Relaxed structures from a DFT study of gaseous Si(GeH3)Cl3; name: trichloro(germyl)silane

They can include metastable forms and fragments. An ion may have rearranged or come apart. Learned potentials proposed many of the starting structures.

The neutral form of Si(GeH3)Cl3 (3 Cl, 1 Ge, 3 H and 1 Si atoms, singlet), relaxed in ωB97X-D3(BJ):
8
pbc="F F F"
Si -0.273 0.408 0.975
Ge 0.314 -0.471 -1.124
H -0.959 -0.676 -1.949
H 1.245 0.516 -1.833
H 1.028 -1.809 -0.919
Cl -1.221 2.199 0.764
Cl -1.521 -0.863 1.964
Cl 1.387 0.696 2.122

The cation of Si(GeH3)Cl3 (3 Cl, 1 Ge, 3 H and 1 Si atoms, charge +1, doublet), relaxed in ωB97X-D3(BJ):
8
pbc="F F F"
Si -0.183 0.318 1.216
Ge 0.2 -0.348 -1.329
H -1.255 -0.366 -1.77
H 1.054 0.841 -1.739
H 0.894 -1.681 -1.103
Cl -1.085 2.07 1.014
Cl -1.309 -1.191 1.832
Cl 1.684 0.357 1.879

The anion of Si(GeH3)Cl3 (3 Cl, 1 Ge, 3 H and 1 Si atoms, charge -1, doublet), relaxed in ωB97X-D3(BJ):
8
pbc="F F F"
Si -0.415 0.701 1.02
Ge 0.479 -0.742 -0.634
H -0.607 -1.474 -1.452
H 1.385 -0.013 -1.651
H 1.356 -1.847 0
Cl -1.532 2.11 -0.099
Cl -2.141 -0.673 1.57
Cl 1.475 1.939 1.244

The neutral form of Si(GeH3)Cl2 (2 Cl, 1 Ge, 3 H and 1 Si atoms, doublet), relaxed in ωB97X-D3(BJ):
7
pbc="F F F"
Si -1.086 -0.283 -0.857
Ge 0.438 0.039 0.936
H -0.171 1.039 1.922
H 0.67 -1.307 1.629
H 1.76 0.581 0.381
Cl -1.368 1.518 -1.807
Cl -0.242 -1.587 -2.205

The cation of Si(GeH3)Cl2 (2 Cl, 1 Ge, 3 H and 1 Si atoms, charge +1, singlet), relaxed in ωB97X-D3(BJ):
7
pbc="F F F"
Si -0.619 -0.087 -1.036
Ge 0.592 0.082 1.034
H -0.224 1.088 1.828
H 0.584 -1.348 1.547
H 1.945 0.583 0.551
Cl -1.784 1.344 -1.716
Cl -0.494 -1.663 -2.208

The anion of Si(GeH3)Cl2 (2 Cl, 1 Ge, 3 H and 1 Si atoms, charge -1, singlet), relaxed in ωB97X-D3(BJ):
7
pbc="F F F"
Si -1.476 -0.436 -0.654
Ge 0.408 0.04 0.786
H 0.091 1.082 1.901
H 0.902 -1.202 1.587
H 1.679 0.589 0.087
Cl -1.353 1.523 -1.644
Cl -0.251 -1.596 -2.064
